Relaxed structures from a DFT study of ZnEt2 adsorbed on bare Ru(0001)

They can include metastable forms and reference structures, such as a clean host or a free molecule. Learned potentials proposed many of the starting structures, and made any amorphous part.

A slab (C4H10Ru100Zn), relaxed in r2SCAN+rVV10 with the first 50 atoms held:
115
Lattice="13.485 0 0 -6.7425 11.6784 0 0 0 30" pbc="T T F"
Ru 0 1.557 5
Ru 2.697 1.557 5
Ru 5.394 1.557 5
Ru 8.091 1.557 5
Ru 10.788 1.557 5
Ru -1.349 3.893 5
Ru 1.349 3.893 5
Ru 4.045 3.893 5
Ru 6.742 3.893 5
Ru 9.44 3.893 5
Ru -2.697 6.229 5
Ru 0 6.229 5
Ru 2.697 6.229 5
Ru 5.394 6.229 5
Ru 8.091 6.229 5
Ru -4.045 8.564 5
Ru -1.349 8.564 5
Ru 1.349 8.564 5
Ru 4.045 8.564 5
Ru 6.742 8.564 5
Ru -5.394 10.9 5
Ru -2.697 10.9 5
Ru 0 10.9 5
Ru 2.697 10.9 5
Ru 5.394 10.9 5
Ru 1.349 0.779 7.126
Ru 4.045 0.779 7.126
Ru 6.742 0.779 7.126
Ru 9.44 0.779 7.126
Ru 12.136 0.779 7.126
Ru 0 3.114 7.126
Ru 2.697 3.114 7.126
Ru 5.394 3.114 7.126
Ru 8.091 3.114 7.126
Ru 10.788 3.114 7.126
Ru -1.349 5.45 7.126
Ru 1.349 5.45 7.126
Ru 4.045 5.45 7.126
Ru 6.742 5.45 7.126
Ru 9.44 5.45 7.126
Ru -2.697 7.786 7.126
Ru 0 7.786 7.126
Ru 2.697 7.786 7.126
Ru 5.394 7.786 7.126
Ru 8.091 7.786 7.126
Ru -4.045 10.121 7.126
Ru -1.349 10.121 7.126
Ru 1.349 10.121 7.126
Ru 4.045 10.121 7.126
Ru 6.742 10.121 7.126
Ru 8.087 1.561 9.247
Ru 10.783 1.563 9.241
Ru -1.343 3.891 9.241
Ru 9.433 3.896 9.244
Ru -5.387 10.895 9.247
Ru -0.001 10.9 9.25
Ru 2.701 10.901 9.243
Ru 5.39 10.909 9.246
Ru -0.013 1.56 9.253
Ru 2.705 1.561 9.262
Ru 5.393 1.555 9.256
Ru 1.35 3.892 9.255
Ru 4.045 3.893 9.259
Ru 6.742 3.893 9.255
Ru -2.697 6.229 9.251
Ru 0.002 6.234 9.251
Ru 2.696 6.228 9.254
Ru 5.394 6.23 9.259
Ru 8.093 6.232 9.257
Ru -4.047 8.565 9.254
Ru -1.344 8.562 9.254
Ru 1.344 8.559 9.25
Ru 4.048 8.563 9.256
Ru 6.746 8.556 9.256
Ru -2.698 10.9 9.254
Ru 1.377 0.796 11.31
Ru 4.071 0.778 11.307
Ru 6.76 0.774 11.305
Ru 9.412 0.76 11.303
Ru -0.013 3.144 11.302
Ru 2.714 3.131 11.303
Ru 5.397 3.112 11.306
Ru 8.096 3.113 11.31
Ru 10.796 3.148 11.299
Ru -1.346 5.441 11.302
Ru 1.347 5.443 11.307
Ru 9.449 5.439 11.304
Ru 4.045 5.455 11.306
Ru 6.746 5.452 11.306
Ru -2.697 7.786 11.305
Ru 0.002 7.784 11.308
Ru 2.698 7.785 11.306
Ru 5.393 7.765 11.304
Ru 8.102 7.77 11.309
Ru -4.01 10.099 11.297
Ru -1.351 10.123 11.304
Ru 1.355 10.123 11.3
Ru 3.998 10.105 11.297
Ru 6.727 10.127 11.325
Ru 12.188 0.721 11.408
H 6.624 10.359 13.183
C 6.255 11.467 13.208
H 1.527 0.805 13.327
Zn 10.679 1.69 13.422
C 0.605 0.568 13.927
H 5.402 11.312 13.881
H 0.233 1.531 14.281
H 1.02 0.006 14.772
H 8.147 2.035 15.069
H 9.041 3.542 15.199
C 10.294 1.761 15.339
C 8.988 2.517 15.574
H 10.233 0.735 15.715
H 11.133 2.247 15.845
H 8.739 2.572 16.639

A slab (C4H10Ru100Zn), relaxed in r2SCAN+rVV10 with the first 50 atoms held:
115
Lattice="13.485 0 0 -6.7425 11.6784 0 0 0 30" pbc="T T F"
Ru 0 1.557 5
Ru 2.697 1.557 5
Ru 5.394 1.557 5
Ru 8.091 1.557 5
Ru 10.788 1.557 5
Ru -1.349 3.893 5
Ru 1.349 3.893 5
Ru 4.045 3.893 5
Ru 6.742 3.893 5
Ru 9.44 3.893 5
Ru -2.697 6.229 5
Ru 0 6.229 5
Ru 2.697 6.229 5
Ru 5.394 6.229 5
Ru 8.091 6.229 5
Ru -4.045 8.564 5
Ru -1.349 8.564 5
Ru 1.349 8.564 5
Ru 4.045 8.564 5
Ru 6.742 8.564 5
Ru -5.394 10.9 5
Ru -2.697 10.9 5
Ru 0 10.9 5
Ru 2.697 10.9 5
Ru 5.394 10.9 5
Ru 1.349 0.779 7.126
Ru 4.045 0.779 7.126
Ru 6.742 0.779 7.126
Ru 9.44 0.779 7.126
Ru 12.136 0.779 7.126
Ru 0 3.114 7.126
Ru 2.697 3.114 7.126
Ru 5.394 3.114 7.126
Ru 8.091 3.114 7.126
Ru 10.788 3.114 7.126
Ru -1.349 5.45 7.126
Ru 1.349 5.45 7.126
Ru 4.045 5.45 7.126
Ru 6.742 5.45 7.126
Ru 9.44 5.45 7.126
Ru -2.697 7.786 7.126
Ru 0 7.786 7.126
Ru 2.697 7.786 7.126
Ru 5.394 7.786 7.126
Ru 8.091 7.786 7.126
Ru -4.045 10.121 7.126
Ru -1.349 10.121 7.126
Ru 1.349 10.121 7.126
Ru 4.045 10.121 7.126
Ru 6.742 10.121 7.126
Ru 0.006 1.561 9.24
Ru 8.084 1.561 9.243
Ru 10.788 1.556 9.245
Ru -0.002 6.225 9.25
Ru 8.093 6.226 9.248
Ru 1.343 8.56 9.249
Ru 4.046 8.575 9.238
Ru 2.706 10.9 9.248
Ru 5.39 10.9 9.236
Ru 2.7 1.556 9.252
Ru 5.39 1.558 9.252
Ru -1.349 3.894 9.253
Ru 1.347 3.894 9.259
Ru 4.046 3.895 9.259
Ru 6.743 3.893 9.255
Ru 9.438 3.894 9.253
Ru -2.698 6.227 9.254
Ru 2.693 6.225 9.256
Ru 5.392 6.226 9.26
Ru -4.044 8.562 9.255
Ru -1.351 8.562 9.256
Ru 6.744 8.567 9.257
Ru -5.393 10.898 9.257
Ru -2.7 10.9 9.252
Ru -0.007 10.902 9.254
Ru 1.342 0.778 11.303
Ru 4.044 0.779 11.304
Ru 6.746 0.779 11.304
Ru 9.42 0.79 11.303
Ru 12.156 0.773 11.298
Ru -0.007 3.107 11.303
Ru 2.696 3.115 11.306
Ru 5.394 3.118 11.308
Ru 8.095 3.104 11.303
Ru 10.79 3.103 11.31
Ru -1.347 5.446 11.307
Ru 1.341 5.439 11.307
Ru 4.045 5.41 11.301
Ru 6.753 5.435 11.303
Ru 9.44 5.445 11.307
Ru -2.693 7.785 11.304
Ru -0.019 7.78 11.301
Ru 2.7 7.798 11.329
Ru 5.428 7.774 11.319
Ru 8.11 7.779 11.299
Ru -4.056 10.117 11.308
Ru -1.35 10.117 11.306
Ru 1.305 10.147 11.286
Ru 6.764 10.138 11.301
Ru 4.016 10.083 11.418
H 2.804 8.033 13.174
C 3.57 8.92 13.206
H 5.46 7.694 13.342
Zn 10.85 0.184 13.449
C 4.788 8.373 13.937
H 2.99 9.566 13.878
H 5.431 9.18 14.294
H 4.506 7.735 14.782
H 9.948 2.596 15.054
H 11.701 2.54 15.169
C 10.744 0.587 15.36
C 10.78 2.101 15.562
H 9.82 0.155 15.756
H 11.578 0.096 15.87
H 10.719 2.369 16.622

A slab (C4H10Ru100Zn), relaxed in r2SCAN+rVV10 with the first 50 atoms held:
115
Lattice="13.485 0 0 -6.7425 11.6784 0 0 0 30" pbc="T T F"
Ru 0 1.557 5
Ru 2.697 1.557 5
Ru 5.394 1.557 5
Ru 8.091 1.557 5
Ru 10.788 1.557 5
Ru -1.349 3.893 5
Ru 1.349 3.893 5
Ru 4.045 3.893 5
Ru 6.742 3.893 5
Ru 9.44 3.893 5
Ru -2.697 6.229 5
Ru 0 6.229 5
Ru 2.697 6.229 5
Ru 5.394 6.229 5
Ru 8.091 6.229 5
Ru -4.045 8.564 5
Ru -1.349 8.564 5
Ru 1.349 8.564 5
Ru 4.045 8.564 5
Ru 6.742 8.564 5
Ru -5.394 10.9 5
Ru -2.697 10.9 5
Ru 0 10.9 5
Ru 2.697 10.9 5
Ru 5.394 10.9 5
Ru 1.349 0.779 7.126
Ru 4.045 0.779 7.126
Ru 6.742 0.779 7.126
Ru 9.44 0.779 7.126
Ru 12.136 0.779 7.126
Ru 0 3.114 7.126
Ru 2.697 3.114 7.126
Ru 5.394 3.114 7.126
Ru 8.091 3.114 7.126
Ru 10.788 3.114 7.126
Ru -1.349 5.45 7.126
Ru 1.349 5.45 7.126
Ru 4.045 5.45 7.126
Ru 6.742 5.45 7.126
Ru 9.44 5.45 7.126
Ru -2.697 7.786 7.126
Ru 0 7.786 7.126
Ru 2.697 7.786 7.126
Ru 5.394 7.786 7.126
Ru 8.091 7.786 7.126
Ru -4.045 10.121 7.126
Ru -1.349 10.121 7.126
Ru 1.349 10.121 7.126
Ru 4.045 10.121 7.126
Ru 6.742 10.121 7.126
Ru 0.006 1.557 9.24
Ru 2.701 1.56 9.244
Ru 10.797 1.557 9.246
Ru -1.352 3.888 9.244
Ru 1.352 3.893 9.247
Ru 0.001 6.229 9.249
Ru -5.399 10.896 9.241
Ru 2.689 10.896 9.246
Ru 5.394 1.555 9.258
Ru 8.082 1.558 9.256
Ru 4.045 3.893 9.255
Ru 6.742 3.893 9.259
Ru 9.434 3.892 9.254
Ru -2.7 6.235 9.25
Ru 2.696 6.231 9.256
Ru 5.394 6.228 9.258
Ru 8.09 6.23 9.254
Ru -4.043 8.56 9.252
Ru -1.354 8.562 9.254
Ru 1.348 8.566 9.254
Ru 4.044 8.555 9.262
Ru 6.74 8.563 9.254
Ru -2.697 10.9 9.251
Ru 0 10.901 9.254
Ru 5.402 10.91 9.254
Ru 1.377 0.751 11.3
Ru 4.033 0.774 11.305
Ru 6.725 0.778 11.309
Ru 9.455 0.787 11.325
Ru -0.006 3.149 11.306
Ru 2.692 3.109 11.31
Ru 5.395 3.111 11.306
Ru 8.074 3.126 11.303
Ru 10.792 3.164 11.296
Ru -1.346 5.444 11.299
Ru 1.34 5.436 11.304
Ru 4.044 5.448 11.306
Ru 6.748 5.447 11.308
Ru 9.441 5.45 11.306
Ru -2.701 7.784 11.308
Ru 0.004 7.786 11.303
Ru 2.683 7.764 11.307
Ru 5.403 7.763 11.303
Ru 8.086 7.79 11.307
Ru -4.052 10.126 11.303
Ru -1.345 10.12 11.305
Ru 1.315 10.105 11.297
Ru 4.051 10.088 11.31
Ru 6.775 10.114 11.301
Ru 12.066 0.768 11.408
C 10.855 0.528 13.208
H 9.71 0.758 13.184
H 3.993 9.953 13.328
Zn 0.172 1.592 13.421
H 11.143 1.345 13.882
C 4.247 10.871 13.927
H 5.269 10.715 14.278
H 3.556 10.791 14.774
H 2.114 3.26 15.047
H 2.673 1.598 15.157
C 0.509 1.811 15.336
C 1.938 2.305 15.55
H -0.222 2.522 15.733
H 0.339 0.852 15.836
H 2.161 2.452 16.612

A slab (C4H10Ru100Zn), relaxed in r2SCAN+rVV10 with the first 50 atoms held:
115
Lattice="13.485 0 0 -6.7425 11.6784 0 0 0 30" pbc="T T F"
Ru 0 1.557 5
Ru 2.697 1.557 5
Ru 5.394 1.557 5
Ru 8.091 1.557 5
Ru 10.788 1.557 5
Ru -1.349 3.893 5
Ru 1.349 3.893 5
Ru 4.045 3.893 5
Ru 6.742 3.893 5
Ru 9.44 3.893 5
Ru -2.697 6.229 5
Ru 0 6.229 5
Ru 2.697 6.229 5
Ru 5.394 6.229 5
Ru 8.091 6.229 5
Ru -4.045 8.564 5
Ru -1.349 8.564 5
Ru 1.349 8.564 5
Ru 4.045 8.564 5
Ru 6.742 8.564 5
Ru -5.394 10.9 5
Ru -2.697 10.9 5
Ru 0 10.9 5
Ru 2.697 10.9 5
Ru 5.394 10.9 5
Ru 1.349 0.779 7.126
Ru 4.045 0.779 7.126
Ru 6.742 0.779 7.126
Ru 9.44 0.779 7.126
Ru 12.136 0.779 7.126
Ru 0 3.114 7.126
Ru 2.697 3.114 7.126
Ru 5.394 3.114 7.126
Ru 8.091 3.114 7.126
Ru 10.788 3.114 7.126
Ru -1.349 5.45 7.126
Ru 1.349 5.45 7.126
Ru 4.045 5.45 7.126
Ru 6.742 5.45 7.126
Ru 9.44 5.45 7.126
Ru -2.697 7.786 7.126
Ru 0 7.786 7.126
Ru 2.697 7.786 7.126
Ru 5.394 7.786 7.126
Ru 8.091 7.786 7.126
Ru -4.045 10.121 7.126
Ru -1.349 10.121 7.126
Ru 1.349 10.121 7.126
Ru 4.045 10.121 7.126
Ru 6.742 10.121 7.126
Ru 2.699 1.554 9.249
Ru 8.089 1.554 9.25
Ru -1.348 3.904 9.238
Ru 9.434 3.889 9.249
Ru -2.688 6.229 9.248
Ru -0.004 6.229 9.236
Ru -4.052 8.568 9.243
Ru -1.349 8.563 9.245
Ru 1.355 8.568 9.24
Ru -0.002 1.555 9.26
Ru 5.393 1.555 9.254
Ru 10.784 1.554 9.257
Ru 1.35 3.896 9.257
Ru 4.047 3.89 9.255
Ru 6.74 3.891 9.256
Ru 2.698 6.226 9.257
Ru 5.391 6.229 9.252
Ru 8.084 6.23 9.254
Ru 4.048 8.563 9.252
Ru 6.738 8.565 9.252
Ru -5.393 10.9 9.255
Ru -2.698 10.901 9.253
Ru 0 10.901 9.253
Ru 2.695 10.902 9.259
Ru 5.395 10.902 9.259
Ru 12.136 0.739 11.301
Ru 1.36 0.763 11.303
Ru 4.046 0.774 11.307
Ru 6.744 0.775 11.307
Ru 9.432 0.767 11.308
Ru 0.034 3.103 11.318
Ru 2.716 3.108 11.3
Ru 5.399 3.114 11.304
Ru 8.072 3.109 11.301
Ru 10.791 3.127 11.329
Ru 4.036 5.445 11.308
Ru 6.741 5.446 11.306
Ru 1.37 5.467 11.301
Ru 9.396 5.475 11.286
Ru -2.716 7.797 11.304
Ru 0.019 7.781 11.297
Ru 2.691 7.785 11.303
Ru 5.393 7.786 11.304
Ru 8.095 7.786 11.304
Ru -4.041 10.111 11.304
Ru -1.346 10.11 11.31
Ru 1.341 10.114 11.303
Ru 4.044 10.122 11.306
Ru 6.742 10.125 11.308
Ru -1.378 5.41 11.417
H 10.895 3.361 13.174
C -1.824 4.248 13.205
H 0.065 3.018 13.34
Zn -1.283 7.187 13.449
C -0.604 3.7 13.934
H -2.402 4.895 13.878
H 0.04 4.506 14.288
H -0.886 3.064 14.782
H -2.021 9.616 15.12
H -0.274 9.451 15.21
C -1.344 7.556 15.368
C -1.215 9.059 15.605
H -2.289 7.172 15.766
H -0.536 7.005 15.858
H -1.247 9.306 16.672

A slab (C4H10Ru100Zn), relaxed in r2SCAN+rVV10 with the first 50 atoms held:
115
Lattice="13.485 0 0 -6.7425 11.6784 0 0 0 30" pbc="T T F"
Ru 0 1.557 5
Ru 2.697 1.557 5
Ru 5.394 1.557 5
Ru 8.091 1.557 5
Ru 10.788 1.557 5
Ru -1.349 3.893 5
Ru 1.349 3.893 5
Ru 4.045 3.893 5
Ru 6.742 3.893 5
Ru 9.44 3.893 5
Ru -2.697 6.229 5
Ru 0 6.229 5
Ru 2.697 6.229 5
Ru 5.394 6.229 5
Ru 8.091 6.229 5
Ru -4.045 8.564 5
Ru -1.349 8.564 5
Ru 1.349 8.564 5
Ru 4.045 8.564 5
Ru 6.742 8.564 5
Ru -5.394 10.9 5
Ru -2.697 10.9 5
Ru 0 10.9 5
Ru 2.697 10.9 5
Ru 5.394 10.9 5
Ru 1.349 0.779 7.126
Ru 4.045 0.779 7.126
Ru 6.742 0.779 7.126
Ru 9.44 0.779 7.126
Ru 12.136 0.779 7.126
Ru 0 3.114 7.126
Ru 2.697 3.114 7.126
Ru 5.394 3.114 7.126
Ru 8.091 3.114 7.126
Ru 10.788 3.114 7.126
Ru -1.349 5.45 7.126
Ru 1.349 5.45 7.126
Ru 4.045 5.45 7.126
Ru 6.742 5.45 7.126
Ru 9.44 5.45 7.126
Ru -2.697 7.786 7.126
Ru 0 7.786 7.126
Ru 2.697 7.786 7.126
Ru 5.394 7.786 7.126
Ru 8.091 7.786 7.126
Ru -4.045 10.121 7.126
Ru -1.349 10.121 7.126
Ru 1.349 10.121 7.126
Ru 4.045 10.121 7.126
Ru 6.742 10.121 7.126
Ru 0.006 1.56 9.239
Ru 8.084 1.561 9.243
Ru 10.788 1.556 9.245
Ru -0.002 6.225 9.25
Ru 8.093 6.226 9.248
Ru 1.343 8.56 9.249
Ru 4.046 8.575 9.238
Ru 2.706 10.9 9.248
Ru 5.39 10.9 9.236
Ru 2.7 1.556 9.252
Ru 5.389 1.558 9.252
Ru -1.349 3.894 9.253
Ru 1.347 3.894 9.259
Ru 4.046 3.895 9.259
Ru 6.743 3.893 9.256
Ru 9.438 3.894 9.253
Ru -2.698 6.227 9.254
Ru 2.693 6.225 9.256
Ru 5.392 6.226 9.26
Ru -4.044 8.562 9.255
Ru -1.351 8.562 9.256
Ru 6.744 8.567 9.257
Ru -5.393 10.898 9.257
Ru -2.7 10.9 9.252
Ru -0.007 10.902 9.254
Ru 1.342 0.777 11.303
Ru 4.044 0.779 11.304
Ru 6.746 0.779 11.304
Ru 9.42 0.79 11.303
Ru 12.155 0.773 11.299
Ru -0.007 3.107 11.303
Ru 2.696 3.115 11.306
Ru 5.394 3.118 11.308
Ru 8.095 3.104 11.304
Ru 10.79 3.103 11.31
Ru -1.347 5.446 11.307
Ru 1.341 5.438 11.307
Ru 4.045 5.41 11.301
Ru 6.753 5.435 11.303
Ru 9.44 5.445 11.307
Ru -2.693 7.785 11.304
Ru -0.019 7.78 11.301
Ru 2.7 7.798 11.329
Ru 5.428 7.774 11.319
Ru 8.11 7.779 11.3
Ru -4.056 10.117 11.308
Ru -1.35 10.117 11.306
Ru 1.305 10.146 11.286
Ru 6.764 10.138 11.301
Ru 4.016 10.082 11.417
H 2.803 8.031 13.173
C 3.567 8.919 13.204
H 5.46 7.697 13.343
Zn 10.85 0.191 13.45
C 4.786 8.375 13.937
H 2.988 9.567 13.873
H 5.427 9.183 14.293
H 4.504 7.737 14.782
H 9.516 2.379 15.108
H 11.25 2.661 15.165
C 10.693 0.559 15.365
C 10.444 2.05 15.583
H 3.134 11.635 15.775
H 11.616 0.234 15.855
H 10.37 2.298 16.648

A slab (C4H10Ru100Zn), relaxed in r2SCAN+rVV10 with the first 50 atoms held:
115
Lattice="13.485 0 0 -6.7425 11.6784 0 0 0 30" pbc="T T F"
Ru 0 1.56 5
Ru 2.7 1.56 5
Ru 5.39 1.56 5
Ru 8.09 1.56 5
Ru 10.79 1.56 5
Ru -1.35 3.89 5
Ru 1.35 3.89 5
Ru 4.04 3.89 5
Ru 6.74 3.89 5
Ru 9.44 3.89 5
Ru -2.7 6.23 5
Ru 0 6.23 5
Ru 2.7 6.23 5
Ru 5.39 6.23 5
Ru 8.09 6.23 5
Ru -4.04 8.56 5
Ru -1.35 8.56 5
Ru 1.35 8.56 5
Ru 4.04 8.56 5
Ru 6.74 8.56 5
Ru -5.39 10.9 5
Ru -2.7 10.9 5
Ru 0 10.9 5
Ru 2.7 10.9 5
Ru 5.39 10.9 5
Ru 1.35 0.78 7.13
Ru 4.04 0.78 7.13
Ru 6.74 0.78 7.13
Ru 9.44 0.78 7.13
Ru 12.14 0.78 7.13
Ru 0 3.11 7.13
Ru 2.7 3.11 7.13
Ru 5.39 3.11 7.13
Ru 8.09 3.11 7.13
Ru 10.79 3.11 7.13
Ru -1.35 5.45 7.13
Ru 1.35 5.45 7.13
Ru 4.04 5.45 7.13
Ru 6.74 5.45 7.13
Ru 9.44 5.45 7.13
Ru -2.7 7.79 7.13
Ru 0 7.79 7.13
Ru 2.7 7.79 7.13
Ru 5.39 7.79 7.13
Ru 8.09 7.79 7.13
Ru -4.04 10.12 7.13
Ru -1.35 10.12 7.13
Ru 1.35 10.12 7.13
Ru 4.04 10.12 7.13
Ru 6.74 10.12 7.13
Ru 5.393 1.548 9.236
Ru 4.037 3.899 9.245
Ru 6.74 3.891 9.246
Ru 9.424 3.887 9.246
Ru 0.003 1.557 9.254
Ru 2.695 1.555 9.257
Ru 8.085 1.569 9.253
Ru 10.791 1.552 9.254
Ru -1.342 3.892 9.256
Ru 1.345 3.89 9.259
Ru -2.694 6.231 9.262
Ru -0.001 6.229 9.26
Ru 2.695 6.232 9.259
Ru 5.389 6.229 9.251
Ru 8.089 6.229 9.252
Ru -4.044 8.569 9.252
Ru -1.35 8.568 9.262
Ru 1.35 8.562 9.258
Ru 4.044 8.566 9.257
Ru 6.742 8.565 9.258
Ru -5.392 10.9 9.256
Ru -2.699 10.898 9.256
Ru 0.001 10.898 9.26
Ru 2.696 10.896 9.26
Ru 5.394 10.9 9.259
Ru 9.438 0.732 11.291
Ru 1.348 0.779 11.311
Ru 4.055 0.782 11.306
Ru 6.738 0.784 11.309
Ru 12.153 0.762 11.304
Ru 0.013 3.113 11.31
Ru 2.708 3.116 11.306
Ru 5.368 3.087 11.287
Ru 10.778 3.104 11.327
Ru 1.348 5.444 11.31
Ru 4.049 5.444 11.313
Ru -1.308 5.466 11.301
Ru 6.723 5.481 11.31
Ru 9.436 5.481 11.325
Ru -2.688 7.805 11.306
Ru -0.003 7.784 11.311
Ru 2.699 7.783 11.309
Ru 5.403 7.775 11.309
Ru 8.083 7.794 11.301
Ru -4.043 10.12 11.312
Ru -1.343 10.129 11.308
Ru 1.348 10.119 11.31
Ru 4.048 10.123 11.313
Ru 6.741 10.121 11.306
Ru 8.148 3.125 11.437
H 10.525 2.942 13.169
C 9.417 3.316 13.205
H 9.631 5.575 13.321
Zn 6.399 3.917 13.446
H 9.033 2.527 13.863
C 9.458 4.651 13.941
H 8.525 4.849 14.473
H 10.288 4.692 14.655
H 4.479 2.361 15.24
H 3.914 4.024 15.207
C 6.081 3.837 15.376
C 4.657 3.357 15.652
H 6.821 3.164 15.822
H 6.25 4.833 15.795
H 4.448 3.309 16.726

A slab (C4H10Ru100Zn), relaxed in r2SCAN+rVV10 with the first 50 atoms held:
115
Lattice="13.485 0 0 -6.7425 11.6784 0 0 0 30" pbc="T T F"
Ru 0 1.557 5
Ru 2.697 1.557 5
Ru 5.394 1.557 5
Ru 8.091 1.557 5
Ru 10.788 1.557 5
Ru -1.349 3.893 5
Ru 1.349 3.893 5
Ru 4.045 3.893 5
Ru 6.742 3.893 5
Ru 9.44 3.893 5
Ru -2.697 6.229 5
Ru 0 6.229 5
Ru 2.697 6.229 5
Ru 5.394 6.229 5
Ru 8.091 6.229 5
Ru -4.045 8.564 5
Ru -1.349 8.564 5
Ru 1.349 8.564 5
Ru 4.045 8.564 5
Ru 6.742 8.564 5
Ru -5.394 10.9 5
Ru -2.697 10.9 5
Ru 0 10.9 5
Ru 2.697 10.9 5
Ru 5.394 10.9 5
Ru 1.349 0.779 7.126
Ru 4.045 0.779 7.126
Ru 6.742 0.779 7.126
Ru 9.44 0.779 7.126
Ru 12.136 0.779 7.126
Ru 0 3.114 7.126
Ru 2.697 3.114 7.126
Ru 5.394 3.114 7.126
Ru 8.091 3.114 7.126
Ru 10.788 3.114 7.126
Ru -1.349 5.45 7.126
Ru 1.349 5.45 7.126
Ru 4.045 5.45 7.126
Ru 6.742 5.45 7.126
Ru 9.44 5.45 7.126
Ru -2.697 7.786 7.126
Ru 0 7.786 7.126
Ru 2.697 7.786 7.126
Ru 5.394 7.786 7.126
Ru 8.091 7.786 7.126
Ru -4.045 10.121 7.126
Ru -1.349 10.121 7.126
Ru 1.349 10.121 7.126
Ru 4.045 10.121 7.126
Ru 6.742 10.121 7.126
Ru 2.693 1.557 9.242
Ru 10.776 1.551 9.243
Ru 1.354 3.895 9.22
Ru -0.004 6.227 9.248
Ru 5.398 6.231 9.24
Ru 0.005 1.563 9.252
Ru 5.392 1.555 9.251
Ru 8.092 1.558 9.254
Ru -1.341 3.894 9.253
Ru 4.043 3.891 9.252
Ru 6.74 3.89 9.257
Ru 9.43 3.896 9.261
Ru -2.702 6.227 9.253
Ru 2.695 6.228 9.25
Ru 8.091 6.23 9.258
Ru -4.047 8.564 9.254
Ru -1.351 8.568 9.254
Ru 1.346 8.564 9.251
Ru 4.041 8.565 9.257
Ru 6.744 8.565 9.258
Ru -5.398 10.898 9.254
Ru -2.696 10.897 9.253
Ru -0.005 10.897 9.255
Ru 2.697 10.902 9.256
Ru 5.392 10.891 9.259
Ru 1.39 0.766 11.301
Ru 4.042 0.783 11.305
Ru 6.746 0.778 11.305
Ru 9.397 0.756 11.301
Ru 12.148 0.775 11.322
Ru 2.69 3.107 11.315
Ru 5.377 3.113 11.311
Ru 8.072 3.115 11.306
Ru 10.792 3.123 11.322
Ru 1.325 5.448 11.304
Ru 6.737 5.447 11.305
Ru -1.344 5.49 11.302
Ru 4.059 5.452 11.31
Ru 9.427 5.461 11.307
Ru -2.696 7.78 11.307
Ru 0.001 7.779 11.305
Ru 2.691 7.772 11.309
Ru 5.387 7.781 11.305
Ru 8.094 7.786 11.308
Ru -4.051 10.123 11.306
Ru -1.353 10.121 11.308
Ru 1.351 10.12 11.305
Ru 4.037 10.105 11.306
Ru 6.748 10.107 11.307
Ru -0.053 3.084 11.363
C -1.244 2.389 13.041
H 12.063 1.258 13.199
H 11.176 2.805 13.202
Zn 2.732 4.675 13.453
H 0.519 2.376 14.308
C -0.476 2.822 14.299
H -0.359 3.907 14.321
H 0.614 6.232 15.031
H 2.072 7.208 15.022
H -1.003 2.512 15.206
C 2.447 5.082 15.347
C 1.598 6.343 15.495
H 1.971 4.22 15.822
H 3.431 5.207 15.809
H 1.433 6.598 16.547

A slab (C4H10Ru100Zn), relaxed in r2SCAN+rVV10 with the first 50 atoms held:
115
Lattice="13.485 0 0 -6.7425 11.6784 0 0 0 30" pbc="T T F"
Ru 0 1.557 5
Ru 2.697 1.557 5
Ru 5.394 1.557 5
Ru 8.091 1.557 5
Ru 10.788 1.557 5
Ru -1.349 3.893 5
Ru 1.349 3.893 5
Ru 4.045 3.893 5
Ru 6.742 3.893 5
Ru 9.44 3.893 5
Ru -2.697 6.229 5
Ru 0 6.229 5
Ru 2.697 6.229 5
Ru 5.394 6.229 5
Ru 8.091 6.229 5
Ru -4.045 8.564 5
Ru -1.349 8.564 5
Ru 1.349 8.564 5
Ru 4.045 8.564 5
Ru 6.742 8.564 5
Ru -5.394 10.9 5
Ru -2.697 10.9 5
Ru 0 10.9 5
Ru 2.697 10.9 5
Ru 5.394 10.9 5
Ru 1.349 0.779 7.126
Ru 4.045 0.779 7.126
Ru 6.742 0.779 7.126
Ru 9.44 0.779 7.126
Ru 12.136 0.779 7.126
Ru 0 3.114 7.126
Ru 2.697 3.114 7.126
Ru 5.394 3.114 7.126
Ru 8.091 3.114 7.126
Ru 10.788 3.114 7.126
Ru -1.349 5.45 7.126
Ru 1.349 5.45 7.126
Ru 4.045 5.45 7.126
Ru 6.742 5.45 7.126
Ru 9.44 5.45 7.126
Ru -2.697 7.786 7.126
Ru 0 7.786 7.126
Ru 2.697 7.786 7.126
Ru 5.394 7.786 7.126
Ru 8.091 7.786 7.126
Ru -4.045 10.121 7.126
Ru -1.349 10.121 7.126
Ru 1.349 10.121 7.126
Ru 4.045 10.121 7.126
Ru 6.742 10.121 7.126
Ru 2.696 1.552 9.239
Ru 10.784 1.563 9.248
Ru -1.355 3.894 9.241
Ru 1.349 3.899 9.239
Ru 0.002 6.227 9.25
Ru -1.357 8.568 9.249
Ru 6.736 8.56 9.25
Ru -2.695 10.899 9.244
Ru 5.388 10.898 9.246
Ru 0.002 1.555 9.259
Ru 5.391 1.557 9.257
Ru 8.089 1.557 9.251
Ru 4.046 3.893 9.254
Ru 6.742 3.894 9.259
Ru 9.439 3.893 9.258
Ru -2.701 6.231 9.254
Ru 2.696 6.229 9.252
Ru 5.393 6.228 9.255
Ru 8.091 6.223 9.254
Ru -4.047 8.564 9.261
Ru 1.349 8.563 9.251
Ru 4.043 8.564 9.252
Ru -5.395 10.895 9.254
Ru -0.001 10.896 9.258
Ru 2.697 10.898 9.256
Ru 1.353 0.821 11.306
Ru 4.048 0.801 11.295
Ru 6.742 0.777 11.305
Ru 9.444 0.778 11.303
Ru 12.11 0.778 11.309
Ru 0.002 3.132 11.31
Ru 2.694 3.108 11.307
Ru 5.392 3.111 11.306
Ru 8.088 3.113 11.307
Ru 10.797 3.115 11.31
Ru -1.347 5.446 11.304
Ru 1.345 5.442 11.303
Ru 4.046 5.448 11.305
Ru 6.742 5.449 11.303
Ru 9.446 5.44 11.306
Ru -2.655 7.749 11.299
Ru -0.005 7.788 11.302
Ru 2.697 7.786 11.306
Ru 5.347 7.762 11.302
Ru 8.08 7.771 11.335
Ru -1.32 10.12 11.299
Ru 1.347 10.116 11.305
Ru 4.049 10.127 11.302
Ru 6.725 10.113 11.334
Ru -4.059 10.115 11.414
C 8.08 9.33 13.047
H -3.431 10.489 13.187
H 7.992 8.246 13.342
H 7.089 9.777 13.339
Zn -0.015 1.633 13.449
C -4.278 9.998 13.811
H -3.724 9.287 14.422
H -4.637 10.841 14.403
H 6.396 10.778 15.298
H 4.876 11.654 15.269
C -0.111 1.272 15.373
C 5.882 11.659 15.694
H 0.906 1.257 15.775
H -0.614 2.136 15.818
H 5.78 11.507 16.774
